Relaxed structures from a DFT study of interstitial H at the Si core of the basal 90° Shockley partial in SiC (P63mc)

They can include metastable forms and reference structures, such as a clean host or a free molecule. Learned potentials proposed many of the starting structures, and made any amorphous part.

The defect in the dipole's cell (C448HSi448, net moment 1 μB), relaxed in r2SCAN:
897
Lattice="19.5304 -20.1947 -1.4829 17.7455 20.1947 1.5496 0 0 12.3107" pbc="T T T"
C 7.012 -2.983 -0.085
Si 5.335 -2.256 -0.1
C 19.124 -17.966 -0.008
Si 20.918 -17.343 -0.019
C 15.7 -15.418 0.009
C 20.994 -15.449 0
Si 17.474 -14.796 0.008
Si 22.785 -14.826 0.001
C 17.503 -12.904 0.021
C 22.818 -12.921 0.023
Si 15.739 -12.274 0.025
Si 21.045 -12.285 0.023
Si 26.39 -12.314 0.042
C 10.427 -10.422 0.026
C 15.735 -10.396 0.036
C 21.051 -10.391 0.037
C 26.397 -10.397 0.046
Si 13.961 -9.781 0.036
Si 19.271 -9.759 0.04
Si 24.615 -9.751 0.042
C 8.645 -7.957 0.004
C 13.937 -7.902 0.05
C 29.967 -7.818 0.049
Si 10.417 -7.361 0.036
C 31.793 -5.282 0.023
Si 6.934 -4.856 -0.033
C 33.718 -2.796 0.009
Si 31.944 -2.107 0.009
C 19.244 -7.863 0.053
C 24.605 -7.838 0.051
Si 15.691 -7.259 0.056
Si 21.015 -7.232 0.054
Si 26.386 -7.187 0.053
C 10.409 -5.511 0.059
C 15.638 -5.376 0.075
C 20.958 -5.341 0.066
C 26.359 -5.273 0.062
Si 12.135 -4.821 0.079
Si 17.385 -4.728 0.074
Si 22.726 -4.697 0.067
Si 28.148 -4.599 0.063
C 12.081 -2.935 0.123
C 17.27 -2.835 0.091
C 22.606 -2.803 0.081
C 28.093 -2.661 0.089
Si 15.475 -2.219 0.108
Si 20.78 -2.188 0.083
Si 26.168 -2.104 0.089
C 15.249 -0.333 0.134
C 20.56 -0.305 0.096
C 25.758 -0.252 0.093
Si 18.758 0.322 0.099
Si 24 0.357 0.082
Si 10.318 -2.41 0.151
Si 13.424 0.279 0.186
Si 28.708 0.567 0.192
C 9.896 -0.576 0.449
C 8.31 -0.561 1.1
Si 7.889 -2.394 1.441
C 2.939 -0.319 1.426
Si 4.766 0.292 1.372
C 4.946 2.183 1.436
Si 6.784 2.767 1.439
Si 18.263 -17.328 1.532
C 23.664 -15.471 1.536
C 18.338 -15.437 1.544
Si 20.119 -14.81 1.542
Si 7.764 -7.355 1.536
C 7.777 -5.499 1.52
C 4.439 -2.878 1.451
Si 2.716 -2.215 1.459
Si 34.672 -2.18 1.548
C 34.923 -0.287 1.546
C 29.73 -0.229 1.505
Si 36.713 0.336 1.534
Si 31.486 0.391 1.533
Si 26.661 0.55 1.544
C 6.825 4.677 1.494
C 12.204 9.784 1.548
Si 10.427 10.444 1.54
Si 15.774 10.413 1.549
C 15.796 12.315 1.532
C 21.098 12.281 1.534
Si 17.582 12.934 1.53
Si 22.87 12.883 1.534
Si 12.231 12.996 1.524
C 17.642 14.826 1.512
C 22.907 14.76 1.512
Si 14.088 15.502 1.511
Si 19.434 15.452 1.506
C 19.557 17.349 1.478
Si 17.814 17.998 1.485
Si 14.841 -14.774 1.551
C 14.859 -12.893 1.561
C 20.155 -12.911 1.559
C 25.491 -12.945 1.575
Si 13.093 -12.272 1.563
Si 18.386 -12.28 1.562
Si 23.715 -12.295 1.566
C 13.087 -10.407 1.572
C 18.387 -10.393 1.576
C 23.723 -10.391 1.579
Si 11.311 -9.811 1.568
Si 16.612 -9.764 1.578
Si 21.94 -9.756 1.579
Si 27.289 -9.748 1.588
C 11.298 -7.949 1.576
C 16.583 -7.875 1.592
C 21.921 -7.853 1.59
C 27.291 -7.821 1.59
Si 13.049 -7.3 1.59
Si 18.346 -7.243 1.594
Si 23.699 -7.214 1.592
Si 29.077 -7.174 1.591
C 13.014 -5.427 1.613
C 18.287 -5.356 1.609
C 23.652 -5.316 1.603
C 29.09 -5.246 1.587
Si 9.54 -4.921 1.599
Si 14.746 -4.753 1.618
Si 20.045 -4.715 1.608
Si 25.43 -4.654 1.607
Si 30.924 -4.656 1.576
C 14.646 -2.86 1.645
C 19.923 -2.823 1.621
C 25.326 -2.757 1.631
C 31.007 -2.759 1.563
Si 18.117 -2.202 1.629
Si 23.473 -2.161 1.623
Si 29.215 -2.078 1.562
C 17.911 -0.317 1.641
C 23.219 -0.282 1.641
Si 21.415 0.336 1.632
C 10.51 2.085 1.643
C 15.934 2.203 1.633
C 21.249 2.227 1.609
C 31.611 2.28 1.553
C 26.429 2.401 1.591
Si 12.303 2.771 1.638
Si 17.697 2.838 1.617
Si 22.99 2.87 1.6
Si 33.385 2.891 1.551
Si 28.167 3.027 1.563
C 12.237 4.674 1.596
C 17.612 4.727 1.594
C 22.923 4.754 1.585
C 28.185 4.87 1.569
Si 8.63 5.289 1.557
Si 14.02 5.335 1.592
Si 19.377 5.365 1.587
Si 24.67 5.413 1.576
Si 29.953 5.453 1.565
C 8.638 7.221 1.551
C 13.991 7.244 1.571
C 19.337 7.257 1.571
C 24.645 7.287 1.569
C 29.956 7.32 1.573
Si 12.203 7.869 1.564
Si 17.557 7.881 1.569
Si 22.87 7.887 1.568
Si 28.179 7.915 1.571
C 17.548 9.773 1.553
C 22.856 9.76 1.557
Si 21.088 10.393 1.551
Si 26.395 10.374 1.563
C 9.556 -3.09 1.662
Si 12.863 -2.261 1.671
Si 16.1 0.309 1.663
C 12.574 -0.378 1.752
Si 10.704 0.185 1.886
Si 7.495 0.205 2.748
C 5.624 -0.362 2.882
Si 6.933 -4.856 3.045
C 7.011 -2.983 2.993
Si 5.334 -2.256 2.978
Si 2.087 0.321 2.977
Si 28.955 0.532 3.031
C 7.689 2.104 2.968
C 2.254 2.213 2.997
Si 4.066 2.826 2.984
Si 5.936 5.333 3.034
C 20.288 14.806 3.049
Si 22.069 15.419 3.043
Si 16.776 15.468 3.048
C 16.897 17.365 3.028
C 19.118 -17.968 3.068
Si 20.914 -17.344 3.058
C 20.992 -15.45 3.077
C 15.698 -15.421 3.087
Si 17.471 -14.798 3.085
Si 22.783 -14.827 3.078
C 17.502 -12.906 3.099
C 22.817 -12.922 3.1
Si 15.738 -12.275 3.102
Si 21.044 -12.286 3.101
Si 26.39 -12.314 3.12
C 10.427 -10.42 3.105
C 15.735 -10.397 3.114
C 21.051 -10.391 3.115
C 26.398 -10.397 3.124
Si 13.961 -9.78 3.115
Si 19.27 -9.76 3.117
Si 24.618 -9.748 3.12
C 8.645 -7.957 3.082
C 13.937 -7.902 3.128
C 19.245 -7.864 3.13
C 24.612 -7.832 3.128
C 29.971 -7.826 3.13
Si 10.417 -7.361 3.114
Si 15.691 -7.26 3.134
Si 21.016 -7.232 3.131
Si 26.396 -7.179 3.13
C 10.409 -5.512 3.136
C 20.959 -5.341 3.144
C 26.381 -5.258 3.136
C 31.812 -5.315 3.116
Si 22.727 -4.695 3.144
Si 28.181 -4.582 3.123
C 33.746 -2.811 3.095
C 28.185 -2.607 3.112
Si 26.245 -2.074 3.146
Si 31.982 -2.148 3.096
C 32.294 -0.263 3.073
Si 34.076 0.352 3.08
C 34.226 2.244 3.087
C 23.874 2.256 3.141
C 29.018 2.387 3.089
Si 9.547 2.693 3.135
Si 20.356 2.85 3.145
Si 30.785 2.945 3.091
Si 25.578 2.959 3.135
C 9.53 4.628 3.114
C 14.934 4.712 3.136
C 20.275 4.736 3.128
C 25.55 4.824 3.122
C 30.819 4.817 3.101
Si 11.322 5.299 3.126
Si 16.708 5.356 3.129
Si 22.032 5.377 3.122
Si 27.302 5.464 3.108
C 11.311 7.224 3.105
C 16.669 7.255 3.11
C 21.995 7.263 3.109
C 27.295 7.323 3.11
Si 9.531 7.868 3.09
Si 14.883 7.877 3.107
Si 20.219 7.882 3.107
Si 25.519 7.906 3.108
C 9.536 9.791 3.079
C 14.879 9.779 3.09
C 20.206 9.766 3.093
C 25.509 9.767 3.102
Si 13.101 10.426 3.083
Si 18.436 10.404 3.089
Si 23.736 10.381 3.094
C 13.12 12.342 3.066
C 18.455 12.3 3.072
C 23.737 12.255 3.078
Si 20.232 12.917 3.069
Si 14.915 12.952 3.067
C 14.969 14.849 3.051
C 15.638 -5.376 3.153
Si 12.135 -4.821 3.156
Si 17.384 -4.728 3.152
C 12.081 -2.936 3.201
C 17.268 -2.836 3.167
C 22.607 -2.803 3.156
Si 10.318 -2.41 3.229
Si 15.474 -2.219 3.185
Si 20.782 -2.19 3.159
C 15.247 -0.334 3.211
C 20.571 -0.306 3.166
C 25.954 -0.205 3.179
Si 18.764 0.322 3.173
Si 24.094 0.372 3.163
C 13.243 2.172 3.188
C 18.603 2.215 3.157
Si 15.016 2.82 3.168
Si 13.423 0.279 3.263
C 9.896 -0.576 3.526
C 8.31 -0.561 4.178
C 4.438 -2.878 4.529
Si 7.889 -2.394 4.518
Si 2.715 -2.215 4.538
C 2.941 -0.319 4.505
Si 4.767 0.291 4.45
C 4.947 2.183 4.514
Si 6.784 2.767 4.517
Si 18.258 -17.329 4.609
C 23.664 -15.471 4.613
C 18.336 -15.438 4.622
Si 14.839 -14.775 4.628
Si 20.118 -14.81 4.619
C 14.859 -12.893 4.639
C 20.154 -12.912 4.636
Si 13.092 -12.274 4.641
Si 18.385 -12.281 4.64
Si 23.715 -12.295 4.643
Si 11.311 -9.811 4.647
Si 7.764 -7.355 4.614
C 7.778 -5.499 4.598
C 31.013 -2.764 4.642
Si 34.676 -2.183 4.633
Si 29.227 -2.059 4.63
C 34.902 -0.289 4.623
C 29.717 -0.209 4.554
Si 36.702 0.335 4.612
Si 31.474 0.385 4.603
C 31.605 2.277 4.626
Si 33.377 2.887 4.626
Si 28.171 3.016 4.639
C 6.825 4.676 4.571
C 28.185 4.864 4.639
Si 8.63 5.288 4.635
Si 29.953 5.45 4.641
C 8.638 7.221 4.629
C 13.991 7.243 4.649
C 19.338 7.258 4.648
C 24.642 7.297 4.648
C 29.956 7.318 4.65
Si 12.205 7.869 4.642
Si 17.557 7.881 4.646
Si 22.868 7.89 4.646
Si 28.18 7.918 4.65
C 12.206 9.783 4.625
C 17.548 9.773 4.63
C 22.854 9.763 4.635
Si 10.428 10.44 4.619
Si 15.774 10.412 4.626
Si 21.087 10.395 4.629
Si 26.395 10.374 4.642
C 15.795 12.315 4.61
C 21.097 12.282 4.612
Si 17.581 12.933 4.608
Si 22.869 12.883 4.612
Si 12.239 12.978 4.61
C 17.641 14.826 4.591
C 22.907 14.76 4.59
Si 14.1 15.488 4.593
Si 19.434 15.451 4.583
C 19.557 17.348 4.556
Si 17.814 17.997 4.564
C 18.025 19.892 4.553
C 25.491 -12.945 4.652
C 13.086 -10.408 4.651
C 18.387 -10.393 4.653
C 23.724 -10.39 4.655
Si 16.611 -9.765 4.656
Si 21.941 -9.754 4.655
Si 27.29 -9.748 4.665
C 11.298 -7.949 4.654
C 16.583 -7.876 4.67
C 21.924 -7.851 4.667
C 27.293 -7.82 4.667
Si 13.049 -7.3 4.668
Si 18.346 -7.243 4.671
Si 23.703 -7.21 4.668
Si 29.078 -7.172 4.667
C 13.014 -5.427 4.691
C 18.286 -5.357 4.686
C 23.66 -5.31 4.677
C 29.093 -5.238 4.661
Si 9.54 -4.921 4.677
Si 14.746 -4.753 4.696
Si 20.043 -4.716 4.684
Si 30.927 -4.662 4.656
Si 25.441 -4.642 4.675
C 9.556 -3.09 4.74
C 14.646 -2.86 4.723
C 19.92 -2.824 4.694
C 25.354 -2.739 4.681
Si 12.863 -2.261 4.749
Si 18.115 -2.202 4.704
Si 23.486 -2.159 4.687
C 17.909 -0.317 4.713
C 23.245 -0.279 4.695
Si 16.099 0.309 4.737
Si 21.426 0.337 4.695
C 10.51 2.085 4.721
C 15.934 2.203 4.709
C 21.249 2.228 4.684
C 26.438 2.384 4.681
Si 12.303 2.771 4.715
Si 17.697 2.838 4.693
Si 22.988 2.871 4.678
C 12.237 4.675 4.673
C 17.613 4.727 4.67
C 22.922 4.756 4.662
Si 14.02 5.334 4.67
Si 19.378 5.365 4.664
Si 24.664 5.427 4.656
C 12.573 -0.378 4.83
Si 26.681 0.536 4.828
Si 10.704 0.185 4.964
Si 7.495 0.205 5.826
C 5.625 -0.362 5.96
Si 28.848 0.536 6.008
C 7.69 2.104 6.046
C 19.119 -17.966 6.143
Si 20.915 -17.344 6.134
Si 6.933 -4.856 6.122
C 7.012 -2.983 6.071
Si 5.335 -2.256 6.056
Si 2.085 0.321 6.053
C 2.253 2.213 6.073
Si 4.065 2.826 6.061
Si 5.936 5.333 6.112
Si 14.917 12.949 6.149
Si 20.232 12.917 6.147
C 14.974 14.845 6.136
C 20.287 14.806 6.127
Si 22.069 15.419 6.121
Si 16.778 15.467 6.129
C 16.9 17.364 6.11
C 15.696 -15.421 6.164
C 20.993 -15.45 6.153
Si 17.47 -14.798 6.163
Si 22.784 -14.826 6.155
C 17.502 -12.905 6.177
C 22.818 -12.921 6.177
Si 15.738 -12.275 6.18
Si 21.045 -12.285 6.177
Si 26.39 -12.314 6.197
C 10.427 -10.423 6.183
C 15.735 -10.397 6.192
C 21.051 -10.391 6.191
C 26.397 -10.397 6.201
Si 13.96 -9.781 6.193
Si 19.271 -9.759 6.193
Si 24.617 -9.749 6.197
C 8.645 -7.957 6.159
C 13.937 -7.903 6.206
C 19.245 -7.863 6.207
C 24.61 -7.832 6.205
C 29.97 -7.825 6.206
Si 10.417 -7.361 6.192
Si 15.691 -7.26 6.211
Si 21.016 -7.232 6.208
Si 26.394 -7.18 6.206
C 10.409 -5.512 6.214
C 15.638 -5.376 6.23
C 20.958 -5.341 6.219
C 26.376 -5.259 6.209
C 31.809 -5.313 6.199
Si 12.135 -4.821 6.234
Si 17.384 -4.728 6.229
Si 22.726 -4.696 6.215
Si 28.174 -4.578 6.194
C 17.268 -2.836 6.244
C 22.604 -2.803 6.218
C 33.738 -2.807 6.177
C 28.167 -2.601 6.176
Si 20.78 -2.189 6.228
Si 26.211 -2.078 6.231
Si 31.97 -2.147 6.178
C 20.564 -0.305 6.228
C 32.26 -0.26 6.159
Si 18.76 0.323 6.242
Si 34.056 0.353 6.159
C 18.6 2.215 6.232
C 34.219 2.243 6.164
C 23.861 2.256 6.222
C 29.018 2.389 6.165
Si 9.547 2.693 6.213
Si 15.016 2.82 6.245
Si 20.353 2.85 6.221
Si 30.777 2.943 6.167
Si 25.564 2.969 6.211
C 9.531 4.628 6.192
C 14.934 4.712 6.213
C 20.274 4.736 6.204
C 25.545 4.83 6.195
C 30.818 4.816 6.176
Si 11.322 5.299 6.204
Si 16.708 5.355 6.206
Si 22.03 5.378 6.199
Si 27.302 5.459 6.183
C 11.312 7.224 6.183
C 16.67 7.254 6.188
C 21.995 7.264 6.187
C 27.296 7.32 6.187
Si 9.531 7.867 6.168
Si 14.884 7.876 6.185
Si 20.219 7.882 6.185
Si 25.519 7.904 6.188
C 9.536 9.789 6.158
C 14.881 9.777 6.169
C 20.205 9.766 6.171
C 25.509 9.766 6.181
Si 13.103 10.421 6.164
Si 18.436 10.405 6.167
Si 23.736 10.381 6.172
C 13.124 12.333 6.152
C 18.454 12.301 6.15
C 23.737 12.254 6.156
C 12.081 -2.936 6.279
Si 10.318 -2.41 6.307
Si 15.475 -2.219 6.262
C 15.248 -0.334 6.287
C 25.826 -0.225 6.311
Si 13.423 0.279 6.34
Si 24.034 0.364 6.258
C 13.243 2.172 6.266
C 9.896 -0.576 6.604
C 8.31 -0.561 7.256
Si 4.766 0.292 7.527
C 4.439 -2.878 7.607
Si 7.89 -2.394 7.596
Si 2.716 -2.214 7.616
C 2.941 -0.319 7.581
C 29.619 -0.21 7.631
C 4.946 2.183 7.591
Si 6.784 2.767 7.595
C 6.825 4.676 7.649
C 19.556 17.349 7.636
Si 17.813 17.997 7.645
C 18.022 19.892 7.628
Si 18.266 -17.324 7.684
C 23.664 -15.471 7.69
C 18.341 -15.434 7.698
Si 14.838 -14.773 7.706
Si 20.121 -14.808 7.696
C 14.857 -12.893 7.716
C 20.156 -12.91 7.713
C 25.491 -12.945 7.729
Si 13.09 -12.277 7.719
Si 18.388 -12.277 7.716
Si 23.714 -12.295 7.72
C 13.086 -10.41 7.729
C 18.388 -10.391 7.729
C 23.723 -10.391 7.732
Si 11.311 -9.812 7.724
Si 16.612 -9.764 7.733
Si 21.939 -9.756 7.733
Si 27.289 -9.747 7.742
C 11.298 -7.95 7.732
C 16.583 -7.875 7.747
C 21.919 -7.854 7.744
C 27.29 -7.821 7.744
Si 7.765 -7.356 7.692
Si 13.049 -7.3 7.746
Si 18.346 -7.243 7.749
Si 23.696 -7.215 7.745
Si 29.074 -7.171 7.741
C 7.778 -5.499 7.676
C 29.085 -5.242 7.733
Si 25.424 -4.66 7.746
Si 30.916 -4.65 7.734
C 25.308 -2.769 7.743
C 30.989 -2.749 7.721
Si 34.664 -2.179 7.715
Si 29.188 -2.068 7.705
C 34.902 -0.286 7.692
Si 36.703 0.336 7.685
Si 31.413 0.395 7.682
C 31.597 2.279 7.701
C 26.414 2.4 7.748
Si 33.373 2.887 7.703
Si 28.165 3.009 7.71
C 17.612 4.727 7.748
C 22.919 4.757 7.742
C 28.182 4.858 7.717
Si 8.63 5.288 7.713
Si 14.02 5.334 7.748
Si 19.377 5.365 7.741
Si 24.666 5.417 7.74
Si 29.95 5.446 7.718
C 8.638 7.221 7.707
C 13.991 7.243 7.727
C 19.337 7.258 7.726
C 24.644 7.29 7.73
C 29.955 7.315 7.727
Si 12.205 7.869 7.721
Si 17.557 7.881 7.724
Si 22.869 7.888 7.725
Si 28.179 7.912 7.728
C 12.206 9.784 7.706
C 17.548 9.773 7.709
C 22.855 9.761 7.713
Si 10.428 10.44 7.697
Si 15.773 10.412 7.706
Si 21.087 10.394 7.707
Si 26.395 10.373 7.72
C 15.795 12.315 7.692
C 21.098 12.281 7.689
Si 17.581 12.934 7.688
Si 22.87 12.883 7.69
Si 12.238 12.98 7.69
C 17.641 14.827 7.672
C 22.907 14.76 7.668
Si 14.097 15.49 7.674
Si 19.434 15.451 7.663
C 13.014 -5.426 7.769
C 18.287 -5.356 7.764
C 23.648 -5.319 7.752
Si 9.54 -4.921 7.755
Si 14.747 -4.753 7.774
Si 20.045 -4.715 7.761
C 9.556 -3.09 7.817
C 14.646 -2.86 7.801
C 19.924 -2.822 7.77
Si 12.864 -2.261 7.826
Si 18.117 -2.201 7.781
Si 23.456 -2.162 7.758
C 17.91 -0.316 7.788
C 23.167 -0.286 7.77
Si 16.099 0.309 7.814
Si 21.387 0.335 7.771
C 10.511 2.085 7.799
C 15.933 2.203 7.787
C 21.239 2.228 7.763
Si 12.303 2.771 7.793
Si 17.696 2.838 7.77
Si 22.979 2.873 7.757
C 12.237 4.674 7.751
C 12.575 -0.378 7.908
Si 26.558 0.545 7.893
Si 10.705 0.185 8.041
Si 7.495 0.205 8.903
C 5.625 -0.362 9.037
Si 28.651 0.554 9.03
C 7.012 -2.983 9.148
Si 5.335 -2.256 9.133
Si 2.086 0.322 9.13
C 7.69 2.104 9.123
Si 4.065 2.827 9.138
C 19.121 -17.963 9.221
Si 20.916 -17.342 9.212
C 15.716 -15.392 9.243
C 20.994 -15.448 9.232
Si 17.483 -14.783 9.241
Si 22.784 -14.826 9.233
C 8.646 -7.958 9.237
Si 6.934 -4.856 9.2
C 28.083 -2.658 9.214
C 32.264 -0.228 9.219
Si 34.069 0.364 9.222
C 2.253 2.214 9.15
C 34.23 2.254 9.239
C 29.017 2.364 9.243
Si 30.779 2.938 9.243
Si 5.936 5.333 9.189
Si 9.531 7.868 9.246
C 9.535 9.791 9.236
C 14.878 9.779 9.247
C 20.205 9.766 9.248
Si 13.101 10.426 9.245
Si 18.436 10.404 9.245
Si 23.737 10.379 9.25
C 13.119 12.344 9.237
C 18.455 12.301 9.228
C 23.738 12.254 9.233
Si 20.233 12.917 9.225
Si 14.914 12.954 9.23
C 20.288 14.806 9.205
C 14.967 14.851 9.22
Si 22.07 15.419 9.199
Si 16.774 15.469 9.209
C 16.891 17.367 9.192
C 17.508 -12.896 9.254
C 22.818 -12.921 9.255
Si 15.739 -12.274 9.257
Si 21.045 -12.285 9.255
Si 26.39 -12.314 9.275
C 10.427 -10.424 9.26
C 15.735 -10.396 9.269
C 21.05 -10.391 9.269
C 26.396 -10.397 9.279
Si 13.961 -9.781 9.269
Si 19.27 -9.759 9.272
Si 24.614 -9.752 9.275
C 13.937 -7.902 9.283
C 19.244 -7.864 9.285
C 24.604 -7.838 9.283
C 29.966 -7.817 9.286
Si 10.417 -7.361 9.269
Si 15.692 -7.259 9.289
Si 21.014 -7.233 9.286
Si 26.385 -7.187 9.284
C 10.409 -5.512 9.292
C 15.639 -5.376 9.308
C 20.956 -5.342 9.297
C 26.357 -5.274 9.285
C 31.79 -5.279 9.289
Si 12.135 -4.821 9.312
Si 17.386 -4.727 9.307
Si 22.724 -4.698 9.295
Si 28.145 -4.597 9.259
C 17.271 -2.835 9.322
C 22.601 -2.805 9.303
C 33.708 -2.79 9.262
Si 15.476 -2.218 9.34
Si 20.776 -2.187 9.31
Si 26.153 -2.107 9.276
Si 31.927 -2.105 9.265
C 20.549 -0.305 9.315
C 25.7 -0.261 9.328
Si 18.753 0.322 9.325
Si 23.962 0.357 9.317
C 13.243 2.172 9.344
C 18.596 2.215 9.311
C 23.852 2.253 9.3
Si 9.547 2.693 9.29
Si 15.017 2.82 9.323
Si 20.348 2.85 9.3
Si 25.57 2.941 9.299
C 9.53 4.628 9.269
C 14.934 4.712 9.291
C 20.272 4.737 9.283
C 25.547 4.809 9.284
C 30.814 4.812 9.254
Si 11.322 5.299 9.281
Si 16.708 5.355 9.284
Si 22.028 5.378 9.278
Si 27.303 5.445 9.266
C 11.311 7.224 9.261
C 16.669 7.255 9.266
C 21.994 7.264 9.265
C 27.296 7.31 9.267
Si 14.883 7.877 9.263
Si 20.218 7.882 9.263
Si 25.52 7.902 9.266
C 25.51 9.764 9.259
C 12.081 -2.935 9.356
Si 10.318 -2.41 9.384
C 15.251 -0.333 9.365
Si 13.425 0.279 9.418
C 9.897 -0.576 9.682
C 8.31 -0.561 10.333
Si 4.766 0.292 10.605
C 4.439 -2.878 10.684
Si 7.89 -2.394 10.674
Si 2.717 -2.214 10.692
C 2.94 -0.318 10.658
C 4.946 2.183 10.668
Si 6.784 2.768 10.672
C 6.825 4.677 10.726
C 17.642 14.827 10.748
C 22.907 14.76 10.746
Si 19.434 15.452 10.74
C 19.556 17.349 10.712
Si 17.813 17.998 10.721
C 18.022 19.894 10.702
Si 18.272 -17.322 10.767
C 23.664 -15.471 10.768
C 18.343 -15.432 10.777
Si 14.841 -14.77 10.785
Si 20.123 -14.807 10.776
C 14.859 -12.89 10.795
C 20.157 -12.91 10.792
C 25.491 -12.945 10.807
Si 13.091 -12.275 10.795
Si 18.389 -12.277 10.796
Si 23.714 -12.296 10.799
C 13.086 -10.409 10.804
C 18.388 -10.39 10.809
C 23.722 -10.392 10.811
Si 11.311 -9.812 10.801
Si 16.612 -9.764 10.811
Si 21.939 -9.756 10.811
Si 27.288 -9.747 10.821
C 11.299 -7.949 10.809
C 16.583 -7.875 10.825
C 21.919 -7.854 10.823
C 27.287 -7.82 10.823
Si 7.765 -7.355 10.769
Si 13.05 -7.3 10.823
Si 18.346 -7.243 10.827
Si 23.696 -7.216 10.824
Si 29.069 -7.163 10.822
C 7.778 -5.499 10.753
C 13.015 -5.426 10.846
C 18.287 -5.355 10.842
C 23.648 -5.319 10.833
C 29.06 -5.224 10.816
Si 9.54 -4.921 10.832
Si 20.045 -4.715 10.841
Si 25.426 -4.662 10.832
Si 30.866 -4.588 10.811
C 25.32 -2.765 10.842
C 30.866 -2.609 10.8
Si 23.457 -2.162 10.846
Si 34.667 -2.174 10.785
Si 28.88 -2.026 10.802
C 34.903 -0.28 10.767
C 28.312 -0.209 10.784
H 30.226 0.205 10.846
Si 36.705 0.339 10.76
Si 26.525 0.377 10.843
Si 31.62 0.515 10.789
C 21.235 2.227 10.842
C 26.455 2.284 10.822
C 31.659 2.363 10.786
Si 17.696 2.838 10.85
Si 22.975 2.872 10.835
Si 33.416 2.932 10.783
Si 28.174 2.966 10.794
C 12.237 4.674 10.829
C 17.612 4.727 10.827
C 22.917 4.756 10.819
C 28.18 4.829 10.799
Si 8.63 5.289 10.79
Si 14.02 5.335 10.825
Si 19.377 5.364 10.82
Si 24.663 5.42 10.814
Si 29.947 5.436 10.797
C 8.638 7.221 10.784
C 13.991 7.244 10.804
C 19.337 7.257 10.804
C 24.642 7.291 10.805
C 29.952 7.309 10.806
Si 12.203 7.869 10.798
Si 17.557 7.881 10.802
Si 22.868 7.888 10.802
Si 28.179 7.911 10.805
C 12.204 9.785 10.783
C 17.548 9.773 10.786
C 22.855 9.761 10.79
Si 10.427 10.444 10.775
Si 15.774 10.413 10.783
Si 21.088 10.394 10.784
Si 26.396 10.373 10.797
C 15.796 12.316 10.769
C 21.098 12.281 10.767
Si 17.582 12.934 10.764
Si 22.87 12.883 10.767
Si 12.23 12.998 10.775
Si 14.084 15.505 10.756
Si 14.747 -4.753 10.851
C 9.556 -3.09 10.895
C 14.647 -2.86 10.878
C 19.924 -2.822 10.853
Si 12.864 -2.261 10.904
Si 18.117 -2.201 10.862
C 17.91 -0.316 10.873
C 23.158 -0.288 10.861
Si 16.1 0.309 10.895
Si 21.382 0.334 10.858
C 10.511 2.085 10.876
C 15.933 2.203 10.866
Si 12.303 2.77 10.871
C 12.575 -0.378 10.985
Si 10.705 0.185 11.119
Si 7.495 0.206 11.981
C 5.624 -0.361 12.114
Si 2.086 0.322 12.207
C 7.689 2.104 12.201
C 2.253 2.214 12.228
Si 4.066 2.827 12.216
C 32.326 -0.234 12.323
Si 34.101 0.363 12.324
C 34.239 2.256 12.321
C 29.026 2.383 12.338
Si 30.788 2.948 12.331
C 9.53 4.628 12.347
C 25.55 4.806 12.342
C 30.818 4.818 12.338
Si 5.936 5.333 12.267
Si 27.303 5.448 12.336
C 11.311 7.224 12.338
C 16.669 7.255 12.343
C 21.994 7.263 12.343
C 27.296 7.312 12.341
Si 9.531 7.868 12.324
Si 14.883 7.877 12.34
Si 20.218 7.882 12.34
Si 25.52 7.902 12.341
C 9.535 9.792 12.313
C 14.878 9.779 12.324
C 20.206 9.766 12.326
C 25.51 9.764 12.336
Si 13.101 10.426 12.319
Si 18.437 10.404 12.322
Si 23.737 10.38 12.327
C 13.121 12.341 12.306
C 18.456 12.3 12.305
C 23.738 12.254 12.311
Si 20.233 12.917 12.302
Si 14.915 12.954 12.303
C 20.288 14.806 12.282
C 14.969 14.852 12.289
Si 22.07 15.419 12.276
Si 16.774 15.47 12.283
C 16.893 17.368 12.264
C 13.243 2.172 12.422
C 18.599 2.215 12.391
C 23.86 2.251 12.369
Si 9.547 2.693 12.368
Si 15.016 2.82 12.401
Si 20.351 2.849 12.381
Si 25.578 2.936 12.352
C 14.934 4.712 12.369
C 20.273 4.736 12.362
Si 11.321 5.299 12.359
Si 16.708 5.355 12.362
Si 22.029 5.377 12.356
C 18.022 19.894 13.78
